Relaxed structures: P42/mnm Ti2N(110) on Fd-3m ZnAl2S4(111)

4 cells of Ti2N(110) on 2 of ZnAl2S4(111), with [1-10] along [1-10]; the film is strained by +1.2% and +1.1% in the plane and −0.4% along its normal. The learned potential PET-MAD placed the film on the substrate, for up to three pairs of terminations. DFT then relaxed up to 6 Å on each side of the interface, with the rest of the substrate held and the rest of the film rigid, and the same atoms of each slab alone.

The interface (32 Al, 32 N, 64 S, 64 Ti and 16 Zn atoms), relaxed in r2SCAN+rVV10:
208
Lattice="-3.5291 6.1126 0 -10.5874 -6.1126 0 0 0 50.4" pbc="T T F"
Al -7.093 4.054 7.549
Zn -3.343 2.145 8.195
S -12.106 -2.916 8.272
S -8.985 -2.914 8.317
S -10.545 -0.215 8.319
S -3.549 -0.081 8.431
Zn -10.836 1.893 8.414
S -8.785 3.069 8.438
S -5.378 3.071 8.43
S -7.033 0.005 8.54
S -3.549 6.099 8.494
Al -10.546 -4.05 9.673
Al -12.31 -0.998 9.673
Al -8.848 -1.034 9.713
Al -5.424 -0.991 9.905
Al -7.098 1.902 9.903
Al -5.151 5.176 9.896
S -7.049 4.075 11.039
S -10.593 -2.041 11.073
S -8.965 -5.177 11.185
S -7.094 -1.911 11.24
S -8.733 0.922 11.243
S -5.387 0.963 11.247
S -1.633 0.988 11.212
S -3.49 4.203 11.213
Zn -7.117 -4.108 12.001
Zn -3.49 2.06 12.016
Al -7.058 0 12.692
Al 0 0 12.692
Zn -10.587 -2.038 13.413
Zn -3.529 -2.037 13.413
S -10.587 -4.225 14.186
S -12.482 -0.944 14.186
S -8.693 -0.944 14.186
S -5.423 -0.944 14.186
S -1.635 -0.944 14.186
S -7.058 1.888 14.186
S -7.058 -4.075 14.292
S -3.529 2.037 14.292
Al -8.823 -5.094 15.574
Al -7.058 -2.038 15.574
Al -8.823 1.019 15.574
Al -5.294 1.019 15.574
Al -1.765 1.019 15.574
Al -3.529 4.075 15.574
S -7.058 0 16.855
S 0 0 16.855
S -8.693 -3.131 16.962
S -5.423 -3.131 16.962
S -10.587 0.15 16.962
S -3.529 0.15 16.962
S -5.164 2.981 16.962
S -1.894 2.981 16.962
Zn -10.587 -2.038 17.735
Zn -3.529 -2.037 17.735
Al -7.058 -4.075 18.455
Al -3.529 2.037 18.455
Zn -7.058 0 19.176
Zn 0 0 19.176
S -8.693 -5.019 19.949
S -7.058 -2.188 19.949
S -8.953 1.094 19.949
S -5.164 1.094 19.949
S -1.894 1.094 19.949
S -3.529 3.925 19.949
S -10.587 -2.038 20.055
S -3.529 -2.037 20.055
Al -8.823 -3.056 21.337
Al -5.294 -3.056 21.337
Al -10.587 0 21.337
Al -3.529 0 21.337
Al -5.294 3.056 21.337
Al -1.765 3.056 21.337
S -7.058 -4.075 22.619
S -3.529 2.037 22.619
S -10.587 -3.925 22.725
S -12.222 -1.094 22.725
S -8.953 -1.094 22.725
S -5.164 -1.094 22.725
S -1.894 -1.094 22.725
S -7.058 2.187 22.725
Zn -7.058 0 23.498
Zn 0 0 23.498
Al -10.587 -2.038 24.218
Al -3.529 -2.037 24.218
Zn -3.541 2.065 24.942
Zn -10.62 2.003 24.951
S -12.18 -3.005 25.733
S -5.188 -2.952 25.692
S -10.558 -0.198 25.748
S -3.5 -0.13 25.713
S -5.439 3.194 25.675
S -8.952 -3.025 25.815
S -7.08 -0.027 25.815
S -0.05 0.063 25.837
Al -12.415 -1.016 26.953
Al -5.255 -0.979 27.041
Al -7.071 2.068 26.962
Al -8.802 -1.068 27.192
Al -1.765 -0.979 27.178
Al -10.587 -4.08 27.256
S -5.257 1.165 28.223
S -3.485 4.035 28.247
S -8.727 1.046 28.358
S -3.506 -1.894 28.522
S -6.932 -1.797 28.547
S -12.406 0.708 28.544
S -10.351 -2.125 28.702
S -1.584 0.957 28.667
Zn -7.376 -3.968 29.487
Zn -3.528 2.13 29.646
Al -6.59 0.33 29.802
Ti -11.226 -0.447 30.497
Ti -3.4 4.785 30.541
Ti -6.125 3.041 30.556
Ti -8.651 1.584 30.677
Ti -9.563 -3.15 31.07
Ti -6.727 -1.879 31.134
Ti -4.11 -0.453 31.097
Ti -1.49 1.164 31.13
N -10.799 -4.043 32.422
N -8.181 -2.516 32.421
N -2.858 0.489 32.445
Ti -3.879 2.345 32.38
Ti -11.865 -2.234 32.529
N -5.462 -1.048 32.502
Ti -9.199 -0.706 32.53
N -11.238 -0.236 32.513
Ti -6.526 0.781 32.453
Ti -10.657 1.768 32.474
N -5.922 2.804 32.527
N -3.3 4.353 32.518
Ti -13.268 0.262 32.59
N -8.578 1.284 32.598
Ti -5.328 4.813 32.607
Ti -7.956 3.291 32.675
Ti -9.468 -3.299 33.902
Ti -6.841 -1.766 33.912
Ti -4.18 -0.199 33.91
Ti -1.549 1.323 33.908
Ti -11.224 -0.253 34.564
Ti -8.565 1.247 34.587
Ti -5.898 2.757 34.563
Ti -3.266 4.301 34.565
Ti -10.064 -5.325 35.971
Ti -7.417 -3.797 35.971
N -9.455 -3.316 35.971
Ti -11.495 -2.835 35.971
Ti -4.77 -2.269 35.971
N -6.809 -1.788 35.971
Ti -8.848 -1.307 35.971
N -12.544 -1.023 35.971
Ti -2.123 -0.741 35.971
N -4.162 -0.26 35.971
Ti -6.201 0.221 35.971
N -9.897 0.505 35.971
N -1.515 1.268 35.971
Ti -3.554 1.749 35.971
N -7.25 2.033 35.971
N -4.603 3.562 35.971
Ti -11.219 -0.262 37.382
Ti -8.572 1.266 37.382
Ti -5.925 2.795 37.382
Ti -3.278 4.323 37.382
Ti -9.454 -3.317 38.036
Ti -6.808 -1.789 38.036
Ti -4.161 -0.261 38.036
Ti -1.514 1.268 38.036
N -10.778 -4.084 39.409
N -8.132 -2.555 39.409
Ti -11.826 -2.272 39.423
N -5.485 -1.027 39.409
Ti -9.179 -0.744 39.423
Ti -13.262 0.216 39.421
N -2.838 0.501 39.409
Ti -6.532 0.784 39.423
Ti -10.615 1.744 39.421
Ti -3.885 2.313 39.423
Ti -7.968 3.273 39.421
Ti -5.322 4.801 39.421
N -11.22 -0.262 39.451
N -8.574 1.266 39.451
N -5.927 2.794 39.451
N -3.28 4.322 39.451
Ti -9.454 -3.323 40.819
Ti -6.807 -1.795 40.819
Ti -4.16 -0.266 40.819
Ti -1.513 1.262 40.819
Ti -11.217 -0.266 41.534
Ti -8.57 1.263 41.534
Ti -5.923 2.791 41.534
Ti -3.276 4.319 41.534
Ti -10.065 -5.319 42.753
Ti -7.418 -3.791 42.753
Ti -11.491 -2.853 42.753
Ti -4.772 -2.263 42.753
Ti -8.844 -1.325 42.753
N -12.543 -1.031 42.769
Ti -2.125 -0.735 42.753
Ti -6.197 0.203 42.753
N -9.896 0.497 42.769
Ti -3.551 1.731 42.753
N -7.249 2.025 42.769
N -4.603 3.553 42.769
N -9.454 -3.323 42.964
N -6.807 -1.795 42.964
N -4.161 -0.267 42.964
N -1.514 1.261 42.964

The strained slab of P42/mnm Ti2N(110) alone (32 N and 64 Ti atoms), relaxed in r2SCAN+rVV10:
96
Lattice="-3.5291 6.1126 0 -10.5874 -6.1126 0 0 0 25.6" pbc="T T F"
Ti -11.105 -0.259 6.642
Ti -8.458 1.269 6.642
Ti -5.811 2.797 6.642
Ti -3.165 4.325 6.642
Ti -9.342 -3.313 7.148
Ti -6.695 -1.785 7.148
Ti -4.048 -0.256 7.148
Ti -1.401 1.272 7.148
N -10.665 -4.078 8.436
N -8.018 -2.55 8.436
N -5.371 -1.021 8.436
N -2.724 0.507 8.436
Ti -11.707 -2.272 8.527
Ti -9.06 -0.744 8.527
Ti -13.152 0.229 8.526
Ti -6.413 0.784 8.527
Ti -10.505 1.758 8.526
Ti -3.767 2.312 8.527
Ti -7.858 3.286 8.526
Ti -5.211 4.814 8.526
N -11.106 -0.257 8.574
N -8.459 1.271 8.574
N -5.812 2.799 8.574
N -3.165 4.327 8.574
Ti -9.341 -3.314 9.915
Ti -6.694 -1.786 9.915
Ti -4.048 -0.257 9.915
Ti -1.401 1.271 9.915
Ti -11.106 -0.257 10.584
Ti -8.459 1.271 10.584
Ti -5.812 2.8 10.584
Ti -3.166 4.328 10.584
Ti -9.95 -5.322 11.983
Ti -7.303 -3.794 11.983
N -9.341 -3.313 11.983
Ti -11.381 -2.833 11.982
Ti -4.656 -2.266 11.983
N -6.694 -1.785 11.983
Ti -8.734 -1.304 11.982
N -12.43 -1.02 11.983
Ti -2.009 -0.738 11.983
N -4.048 -0.257 11.983
Ti -6.087 0.224 11.982
N -9.783 0.508 11.983
N -1.401 1.271 11.983
Ti -3.44 1.752 11.982
N -7.136 2.036 11.983
N -4.489 3.565 11.983
Ti -11.105 -0.259 13.393
Ti -8.458 1.269 13.393
Ti -5.811 2.797 13.393
Ti -3.164 4.326 13.393
Ti -9.34 -3.314 14.048
Ti -6.693 -1.786 14.048
Ti -4.046 -0.258 14.048
Ti -1.4 1.271 14.048
N -10.664 -4.081 15.42
N -8.017 -2.553 15.42
Ti -11.711 -2.269 15.435
N -5.37 -1.024 15.42
Ti -9.065 -0.741 15.435
Ti -13.148 0.219 15.432
N -2.724 0.504 15.42
Ti -6.418 0.787 15.435
Ti -10.501 1.747 15.432
Ti -3.771 2.316 15.435
Ti -7.854 3.276 15.432
Ti -5.207 4.804 15.432
N -11.106 -0.259 15.463
N -8.46 1.269 15.463
N -5.813 2.797 15.463
N -3.166 4.325 15.463
Ti -9.34 -3.32 16.83
Ti -6.693 -1.792 16.83
Ti -4.046 -0.264 16.83
Ti -1.399 1.265 16.83
Ti -11.103 -0.263 17.545
Ti -8.456 1.265 17.545
Ti -5.809 2.794 17.545
Ti -3.162 4.322 17.545
Ti -9.951 -5.317 18.764
Ti -7.304 -3.788 18.764
Ti -11.377 -2.85 18.765
Ti -4.657 -2.26 18.764
Ti -8.73 -1.322 18.765
N -12.429 -1.029 18.78
Ti -2.011 -0.732 18.764
Ti -6.083 0.206 18.765
N -9.782 0.5 18.78
Ti -3.437 1.734 18.765
N -7.135 2.028 18.78
N -4.488 3.556 18.78
N -9.34 -3.32 18.975
N -6.693 -1.792 18.975
N -4.046 -0.264 18.975
N -1.399 1.264 18.975

The interface (32 Al, 32 N, 64 S, 64 Ti and 16 Zn atoms), relaxed in r2SCAN+rVV10:
208
Lattice="-3.5291 6.1126 0 -10.5874 -6.1126 0 0 0 50.4" pbc="T T F"
Al -7.093 4.054 7.33
Zn -3.343 2.145 7.976
S -12.106 -2.916 8.053
S -8.985 -2.914 8.098
S -10.545 -0.215 8.1
S -3.549 -0.081 8.212
Zn -10.836 1.893 8.195
S -8.785 3.069 8.22
S -5.378 3.071 8.211
S -7.033 0.005 8.321
S -3.549 6.099 8.275
Al -10.546 -4.05 9.454
Al -12.31 -0.998 9.454
Al -8.848 -1.034 9.494
Al -5.424 -0.991 9.686
Al -7.098 1.902 9.684
Al -5.151 5.176 9.677
S -7.049 4.075 10.82
S -10.593 -2.041 10.854
S -8.965 -5.177 10.966
S -7.094 -1.911 11.021
S -8.733 0.922 11.024
S -5.387 0.963 11.028
S -1.633 0.988 10.993
S -3.49 4.203 10.994
Zn -7.117 -4.108 11.782
Zn -3.49 2.06 11.797
Al -7.058 0 12.473
Al 0 0 12.473
Zn -10.587 -2.038 13.194
Zn -3.529 -2.037 13.194
S -10.587 -4.225 13.967
S -12.482 -0.944 13.967
S -8.693 -0.944 13.967
S -5.423 -0.944 13.967
S -1.635 -0.944 13.967
S -7.058 1.888 13.967
S -7.058 -4.075 14.073
S -3.529 2.037 14.073
Al -8.823 -5.094 15.355
Al -7.058 -2.038 15.355
Al -8.823 1.019 15.355
Al -5.294 1.019 15.355
Al -1.765 1.019 15.355
Al -3.529 4.075 15.355
S -7.058 0 16.637
S 0 0 16.637
S -8.693 -3.131 16.742
S -5.423 -3.131 16.742
S -10.587 0.15 16.742
S -3.529 0.15 16.742
S -5.164 2.981 16.742
S -1.894 2.981 16.742
Zn -10.587 -2.038 17.516
Zn -3.529 -2.037 17.516
Al -7.058 -4.075 18.236
Al -3.529 2.037 18.236
Zn -7.058 0 18.957
Zn 0 0 18.957
S -8.693 -5.019 19.73
S -7.058 -2.188 19.73
S -8.953 1.094 19.73
S -5.164 1.094 19.73
S -1.894 1.094 19.73
S -3.529 3.925 19.73
S -10.587 -2.038 19.836
S -3.529 -2.037 19.836
Al -8.823 -3.056 21.118
Al -5.294 -3.056 21.118
Al -10.587 0 21.118
Al -3.529 0 21.118
Al -5.294 3.056 21.118
Al -1.765 3.056 21.118
S -7.058 -4.075 22.399
S -3.529 2.037 22.399
S -10.587 -3.925 22.505
S -12.222 -1.094 22.505
S -8.953 -1.094 22.505
S -5.164 -1.094 22.505
S -1.894 -1.094 22.505
S -7.058 2.187 22.505
Zn -7.058 0 23.279
Zn 0 0 23.279
Al -10.587 -2.038 23.999
Al -3.529 -2.037 23.999
Zn -7.127 -4.033 24.712
Zn -3.509 2.065 24.73
S -5.153 -2.972 25.435
S -3.481 -0.155 25.527
S -10.633 -0.131 25.459
S -7.086 0.052 25.544
S -5.432 3.137 25.514
S -10.576 -6.09 25.636
S -12.193 -2.998 25.566
S -9.02 -2.995 25.571
Al -5.313 -1.011 26.689
Al -8.912 -0.976 26.819
Al -7.076 2.062 26.838
Al -12.336 -1 26.879
Al -5.244 5.09 26.919
Al -10.659 -4.128 27.086
S -7.086 -1.933 27.95
S -8.889 1.04 28.029
S -3.537 3.951 28.091
S -5.391 0.838 28.213
S -10.625 -1.951 28.407
S -12.491 0.872 28.409
S -7.044 3.931 28.417
S -1.562 0.728 28.459
Zn -7.276 -3.788 29.122
Zn -3.422 1.717 29.155
Al -6.615 -0.543 29.642
Ti -12.872 -1.183 30.07
Ti -9.991 0.21 30.128
Ti -7.654 1.869 30.095
Ti -4.951 3.581 30.088
N -5.811 -1.129 31.299
Ti -9.06 -4.647 31.406
N -11.098 -4.181 31.435
N -11.517 -0.387 31.363
Ti -1.148 -0.001 31.41
N -3.154 0.414 31.434
N -6.257 2.713 31.377
N -3.603 4.273 31.41
Ti -6.442 -3.132 31.541
N -8.487 -2.663 31.455
Ti -10.481 -2.253 31.543
Ti -3.771 -1.557 31.476
Ti -5.15 0.911 31.546
N -8.896 1.159 31.511
Ti -2.522 2.4 31.576
Ti -7.92 -0.691 31.757
Ti -12.864 -1.096 32.816
Ti -7.558 1.969 32.84
Ti -4.933 3.497 32.822
Ti -10.27 0.405 32.85
Ti -11.058 -4.258 33.53
Ti -5.761 -1.164 33.491
Ti -3.132 0.353 33.528
Ti -8.416 -2.752 33.555
N -9.759 -3.464 34.936
N -7.1 -1.926 34.923
Ti -10.808 -1.638 34.876
N -12.845 -1.168 34.894
N -4.465 -0.392 34.924
Ti -8.155 -0.107 34.891
N -10.193 0.364 34.908
Ti -12.243 0.836 34.931
N -1.815 1.129 34.927
Ti -5.512 1.428 34.875
N -7.549 1.898 34.901
Ti -9.59 2.377 34.928
Ti -2.863 2.954 34.876
N -4.899 3.427 34.894
Ti -6.942 3.909 34.912
Ti -4.292 5.431 34.922
Ti -11.078 -4.219 36.316
Ti -8.431 -2.691 36.316
Ti -5.784 -1.162 36.316
Ti -3.137 0.366 36.316
Ti -12.842 -1.161 36.971
Ti -10.195 0.367 36.971
Ti -7.549 1.895 36.971
Ti -4.902 3.423 36.971
Ti -9.039 -4.697 38.374
N -11.079 -4.22 38.372
Ti -6.392 -3.169 38.374
N -8.432 -2.691 38.372
Ti -10.472 -2.216 38.373
Ti -3.745 -1.641 38.374
N -5.785 -1.163 38.372
Ti -7.825 -0.688 38.373
N -11.52 -0.4 38.357
Ti -1.099 -0.112 38.374
N -3.138 0.365 38.372
Ti -5.178 0.84 38.373
N -8.873 1.128 38.357
Ti -2.531 2.368 38.373
N -6.226 2.656 38.357
N -3.579 4.184 38.357
Ti -12.842 -1.167 39.754
Ti -10.195 0.362 39.754
Ti -7.549 1.89 39.754
Ti -4.902 3.418 39.754
Ti -11.077 -4.223 40.429
Ti -8.43 -2.695 40.429
Ti -5.783 -1.167 40.429
Ti -3.136 0.362 40.429
Ti -10.821 -1.618 41.776
Ti -8.174 -0.09 41.776
Ti -12.218 0.81 41.773
Ti -5.527 1.439 41.776
Ti -9.571 2.338 41.773
Ti -2.88 2.967 41.776
Ti -6.925 3.866 41.773
Ti -4.278 5.394 41.773
N -9.755 -3.46 41.871
N -7.108 -1.931 41.871
N -12.842 -1.17 41.868
N -4.461 -0.403 41.871
N -10.195 0.358 41.868
N -1.814 1.125 41.871
N -7.548 1.886 41.868
N -4.902 3.415 41.868
Ti -11.075 -4.228 43.142
Ti -8.428 -2.7 43.142
Ti -5.782 -1.171 43.142
Ti -3.135 0.357 43.142

The strained slab of P42/mnm Ti2N(110) alone (32 N and 64 Ti atoms), relaxed in r2SCAN+rVV10:
96
Lattice="-3.5291 6.1126 0 -10.5874 -6.1126 0 0 0 26.88" pbc="T T F"
Ti -12.809 -1.192 6.983
Ti -10.162 0.336 6.983
Ti -7.515 1.865 6.983
Ti -4.868 3.393 6.983
N -11.044 -4.248 8.2
N -8.398 -2.72 8.2
N -5.751 -1.191 8.2
N -11.486 -0.427 8.246
N -3.104 0.337 8.2
N -8.839 1.101 8.246
N -6.192 2.629 8.246
N -3.545 4.157 8.246
Ti -9.025 -4.689 8.255
Ti -6.378 -3.161 8.255
Ti -10.417 -2.278 8.255
Ti -3.731 -1.633 8.255
Ti -7.77 -0.75 8.255
Ti -1.085 -0.104 8.255
Ti -5.123 0.778 8.255
Ti -2.476 2.306 8.255
Ti -12.809 -1.191 9.655
Ti -10.162 0.337 9.655
Ti -7.515 1.865 9.655
Ti -4.869 3.393 9.655
Ti -11.044 -4.248 10.323
Ti -8.398 -2.72 10.323
Ti -5.751 -1.191 10.323
Ti -3.104 0.337 10.323
N -9.721 -3.483 11.711
N -7.074 -1.955 11.711
Ti -10.768 -1.67 11.712
N -12.809 -1.191 11.707
N -4.427 -0.427 11.711
Ti -8.121 -0.141 11.712
N -10.162 0.337 11.707
Ti -12.203 0.816 11.712
N -1.781 1.101 11.711
Ti -5.474 1.387 11.712
N -7.515 1.865 11.707
Ti -9.556 2.344 11.712
Ti -2.828 2.915 11.712
N -4.869 3.393 11.707
Ti -6.909 3.872 11.712
Ti -4.262 5.4 11.712
Ti -11.044 -4.248 13.114
Ti -8.398 -2.719 13.114
Ti -5.751 -1.191 13.114
Ti -3.104 0.337 13.114
Ti -12.809 -1.19 13.769
Ti -10.162 0.338 13.769
Ti -7.515 1.866 13.769
Ti -4.868 3.394 13.769
Ti -9.006 -4.726 15.172
N -11.045 -4.248 15.171
Ti -6.359 -3.198 15.172
N -8.399 -2.72 15.171
Ti -10.438 -2.245 15.171
Ti -3.712 -1.669 15.172
N -5.752 -1.192 15.171
Ti -7.791 -0.717 15.171
N -11.486 -0.429 15.155
Ti -1.065 -0.141 15.172
N -3.105 0.336 15.171
Ti -5.144 0.811 15.171
N -8.839 1.099 15.155
Ti -2.498 2.339 15.171
N -6.192 2.627 15.155
N -3.545 4.155 15.155
Ti -12.809 -1.195 16.552
Ti -10.162 0.333 16.552
Ti -7.515 1.861 16.552
Ti -4.868 3.389 16.552
Ti -11.043 -4.252 17.227
Ti -8.396 -2.724 17.227
Ti -5.75 -1.196 17.227
Ti -3.103 0.333 17.227
Ti -10.787 -1.647 18.574
Ti -8.14 -0.118 18.574
Ti -12.185 0.781 18.571
Ti -5.493 1.41 18.574
Ti -9.538 2.309 18.571
Ti -2.847 2.938 18.574
Ti -6.891 3.837 18.571
Ti -4.244 5.365 18.571
N -9.721 -3.488 18.67
N -7.075 -1.96 18.67
N -12.808 -1.199 18.666
N -4.428 -0.432 18.67
N -10.162 0.329 18.666
N -1.781 1.096 18.67
N -7.515 1.858 18.666
N -4.868 3.386 18.666
Ti -11.042 -4.257 19.94
Ti -8.395 -2.728 19.94
Ti -5.748 -1.2 19.94
Ti -3.101 0.328 19.94

The interface (32 Al, 32 N, 64 S, 64 Ti and 16 Zn atoms), relaxed in r2SCAN+rVV10:
208
Lattice="-3.5291 6.1126 0 -10.5874 -6.1126 0 0 0 50.4" pbc="T T F"
Al -7.093 4.054 7.295
Zn -3.343 2.145 7.94
S -12.106 -2.916 8.018
S -8.985 -2.914 8.062
S -10.545 -0.215 8.065
S -3.549 -0.081 8.176
Zn -10.836 1.893 8.16
S -8.785 3.069 8.184
S -5.378 3.071 8.176
S -3.549 6.099 8.239
S -7.033 0.005 8.286
Al -10.546 -4.05 9.418
Al -12.31 -0.998 9.418
Al -8.848 -1.034 9.459
Al -7.098 1.902 9.649
Al -5.151 5.176 9.642
Al -5.424 -0.991 9.65
S -10.593 -2.041 10.819
S -7.049 4.075 10.784
S -8.965 -5.177 10.931
S -7.094 -1.911 10.985
S -8.733 0.922 10.988
S -5.387 0.963 10.993
S -1.633 0.988 10.958
S -3.49 4.203 10.958
Zn -7.117 -4.108 11.747
Zn -3.49 2.06 11.761
Al -7.058 0 12.438
Al 0 0 12.438
Zn -10.587 -2.038 13.158
Zn -3.529 -2.037 13.158
S -10.587 -4.225 13.931
S -12.482 -0.944 13.931
S -8.693 -0.944 13.931
S -5.423 -0.944 13.931
S -1.635 -0.944 13.931
S -7.058 1.888 13.931
S -7.058 -4.075 14.037
S -3.529 2.037 14.037
Al -8.823 -5.094 15.319
Al -7.058 -2.038 15.319
Al -8.823 1.019 15.319
Al -5.294 1.019 15.319
Al -1.765 1.019 15.319
Al -3.529 4.075 15.319
S -7.058 0 16.601
S 0 0 16.601
S -8.693 -3.131 16.707
S -5.423 -3.131 16.707
S -10.587 0.15 16.707
S -3.529 0.15 16.707
S -5.164 2.981 16.707
S -1.894 2.981 16.707
Zn -10.587 -2.038 17.48
Zn -3.529 -2.037 17.48
Al -7.058 -4.075 18.201
Al -3.529 2.037 18.201
Zn -7.058 0 18.921
Zn 0 0 18.921
S -8.693 -5.019 19.695
S -7.058 -2.188 19.695
S -8.953 1.094 19.695
S -5.164 1.094 19.695
S -1.894 1.094 19.695
S -3.529 3.925 19.695
S -10.587 -2.038 19.801
S -3.529 -2.037 19.801
Al -8.823 -3.056 21.082
Al -5.294 -3.056 21.082
Al -10.587 0 21.082
Al -3.529 0 21.082
Al -5.294 3.056 21.082
Al -1.765 3.056 21.082
S -7.058 -4.075 22.364
S -3.529 2.037 22.364
S -10.587 -3.925 22.47
S -12.222 -1.094 22.47
S -8.953 -1.094 22.47
S -5.164 -1.094 22.47
S -1.894 -1.094 22.47
S -7.058 2.187 22.47
Zn -7.058 0 23.243
Zn 0 0 23.243
Al -10.587 -2.038 23.964
Al -3.529 -2.037 23.964
Zn -10.605 1.997 24.662
Zn -3.522 2.034 24.67
S -5.184 -2.985 25.419
S -3.509 -0.16 25.444
S -5.39 3.165 25.427
S -12.222 -2.995 25.48
S -8.938 -3.018 25.453
S -10.579 -0.18 25.486
S -7.08 -0.011 25.576
S -3.532 6.103 25.605
Al -7.029 2.096 26.738
Al -5.238 -1.054 26.802
Al -10.581 -4.092 26.884
Al -12.328 -1.083 26.889
Al -8.853 -1.076 26.859
Al -1.795 -0.993 26.913
S -5.301 0.959 28.057
S -10.49 -2.152 28.216
S -7.041 -1.784 28.236
S -12.413 0.837 28.228
S -8.678 1.067 28.216
S -7.023 4.006 28.16
S -1.711 1.021 28.259
S -3.584 4.356 28.321
Zn -7.141 -3.987 28.607
Zn -3.543 2.211 28.908
Al -6.88 0.49 29.65
N -7.745 -3.98 30.737
Ti -9.838 -3.452 30.746
N -10.415 -5.517 30.848
N -2.447 -0.915 30.824
Ti -11.951 0.168 30.786
Ti -1.813 1.01 30.799
Ti -6.647 3.25 30.835
Ti -3.956 4.696 30.826
N -5.103 -2.463 30.857
Ti -7.094 -1.987 30.885
N -8.134 -0.171 30.923
N -5.698 1.406 30.917
N -2.941 2.768 30.907
Ti -4.516 -0.475 30.991
Ti -9.2 1.654 30.999
N -10.907 -1.61 31.141
Ti -12.229 -2.517 32.197
Ti -9.454 -0.922 32.223
Ti -4.298 2.102 32.196
Ti -6.878 0.59 32.362
Ti -10.406 -5.493 32.916
Ti -7.781 -3.966 32.883
Ti -5.111 -2.465 32.949
Ti -2.472 -0.955 32.926
N -9.087 -4.748 34.326
N -6.454 -3.227 34.327
Ti -10.135 -2.947 34.347
N -12.173 -2.458 34.307
N -3.79 -1.703 34.344
N -9.55 -0.941 34.322
Ti -11.577 -0.449 34.347
N -1.144 -0.169 34.322
Ti -4.827 0.119 34.329
Ti -8.942 1.066 34.322
Ti -2.202 1.642 34.339
N -4.23 2.125 34.318
Ti -3.63 4.125 34.309
Ti -7.508 -1.422 34.357
N -6.884 0.59 34.372
Ti -6.263 2.606 34.368
Ti -10.414 -5.519 35.735
Ti -7.767 -3.991 35.735
Ti -5.12 -2.463 35.735
Ti -2.474 -0.935 35.735
Ti -12.179 -2.462 36.39
Ti -9.532 -0.934 36.39
Ti -6.885 0.595 36.39
Ti -4.238 2.123 36.39
N -10.415 -5.517 37.801
N -7.768 -3.989 37.801
Ti -9.808 -3.508 37.8
N -5.121 -2.461 37.801
Ti -7.161 -1.98 37.8
N -10.857 -1.696 37.8
N -2.475 -0.933 37.801
Ti -4.514 -0.452 37.8
N -8.21 -0.168 37.8
Ti -11.906 0.114 37.801
Ti -1.867 1.076 37.8
N -5.563 1.36 37.8
Ti -9.259 1.643 37.801
N -2.916 2.889 37.8
Ti -6.612 3.171 37.801
Ti -3.965 4.699 37.801
Ti -12.179 -2.463 39.175
Ti -9.532 -0.935 39.175
Ti -6.885 0.593 39.175
Ti -4.238 2.121 39.175
Ti -10.416 -5.516 39.865
Ti -7.769 -3.988 39.865
Ti -5.123 -2.46 39.865
Ti -2.476 -0.932 39.865
Ti -10.14 -2.942 41.216
N -12.181 -2.463 41.189
Ti -7.493 -1.414 41.216
N -9.534 -0.935 41.189
Ti -11.576 -0.457 41.213
Ti -4.846 0.114 41.216
N -6.887 0.593 41.189
Ti -8.929 1.072 41.213
Ti -2.199 1.642 41.216
N -4.24 2.121 41.189
Ti -6.282 2.6 41.213
Ti -3.636 4.128 41.213
N -9.093 -4.756 41.35
N -6.446 -3.228 41.35
N -3.799 -1.7 41.35
N -1.152 -0.172 41.35
Ti -10.415 -5.523 42.641
Ti -7.768 -3.995 42.641
Ti -5.121 -2.467 42.641
Ti -2.474 -0.939 42.641
Ti -12.184 -2.467 43.158
Ti -9.537 -0.939 43.158
Ti -6.89 0.589 43.158
Ti -4.243 2.118 43.158

The strained slab of P42/mnm Ti2N(110) alone (32 N and 64 Ti atoms), relaxed in r2SCAN+rVV10:
96
Lattice="-3.5291 6.1126 0 -10.5874 -6.1126 0 0 0 25.6" pbc="T T F"
N -10.387 -5.538 6.569
N -7.74 -4.01 6.569
N -5.093 -2.482 6.569
N -2.446 -0.953 6.569
Ti -9.778 -3.536 6.799
Ti -7.131 -2.007 6.799
N -10.829 -1.716 6.786
Ti -4.485 -0.479 6.8
N -8.182 -0.188 6.786
Ti -11.879 0.103 6.802
Ti -1.838 1.049 6.799
N -5.535 1.34 6.786
Ti -9.232 1.631 6.802
N -2.888 2.868 6.786
Ti -6.585 3.16 6.802
Ti -3.939 4.688 6.802
Ti -12.151 -2.482 8.04
Ti -9.504 -0.953 8.04
Ti -6.858 0.575 8.04
Ti -4.211 2.103 8.04
Ti -10.389 -5.534 8.737
Ti -7.742 -4.005 8.737
Ti -5.095 -2.477 8.737
Ti -2.449 -0.949 8.737
Ti -10.11 -2.96 10.15
N -12.153 -2.478 10.144
Ti -7.463 -1.431 10.15
N -9.506 -0.95 10.144
Ti -11.549 -0.468 10.147
Ti -4.817 0.097 10.15
N -6.859 0.578 10.144
Ti -8.902 1.06 10.147
Ti -2.17 1.625 10.15
N -4.213 2.107 10.144
Ti -6.255 2.589 10.147
Ti -3.609 4.117 10.147
N -9.065 -4.77 10.158
N -6.418 -3.242 10.158
N -3.772 -1.714 10.158
N -1.125 -0.186 10.158
Ti -10.389 -5.534 11.554
Ti -7.742 -4.006 11.554
Ti -5.095 -2.478 11.554
Ti -2.448 -0.95 11.554
Ti -12.153 -2.477 12.209
Ti -9.506 -0.948 12.209
Ti -6.859 0.58 12.209
Ti -4.213 2.108 12.209
N -10.39 -5.532 13.62
N -7.743 -4.004 13.62
Ti -9.783 -3.523 13.619
N -5.096 -2.476 13.62
Ti -7.136 -1.995 13.619
N -10.831 -1.711 13.619
N -2.449 -0.948 13.62
Ti -4.489 -0.467 13.619
N -8.185 -0.183 13.619
Ti -11.881 0.1 13.62
Ti -1.842 1.061 13.619
N -5.538 1.346 13.619
Ti -9.234 1.628 13.62
N -2.891 2.874 13.619
Ti -6.587 3.156 13.62
Ti -3.94 4.684 13.62
Ti -12.153 -2.478 14.994
Ti -9.507 -0.95 14.994
Ti -6.86 0.578 14.994
Ti -4.213 2.107 14.994
Ti -10.391 -5.531 15.684
Ti -7.744 -4.003 15.684
Ti -5.097 -2.475 15.684
Ti -2.45 -0.947 15.684
Ti -10.114 -2.957 17.035
N -12.155 -2.478 17.008
Ti -7.468 -1.429 17.035
N -9.509 -0.95 17.008
Ti -11.551 -0.471 17.032
Ti -4.821 0.099 17.035
N -6.862 0.578 17.008
Ti -8.904 1.057 17.032
Ti -2.174 1.627 17.035
N -4.215 2.106 17.008
Ti -6.257 2.585 17.032
Ti -3.61 4.113 17.032
N -9.068 -4.771 17.169
N -6.421 -3.243 17.169
N -3.774 -1.715 17.169
N -1.127 -0.187 17.169
Ti -10.389 -5.538 18.46
Ti -7.743 -4.01 18.46
Ti -5.096 -2.482 18.46
Ti -2.449 -0.953 18.46
Ti -12.158 -2.482 18.977
Ti -9.512 -0.953 18.977
Ti -6.865 0.575 18.977
Ti -4.218 2.103 18.977
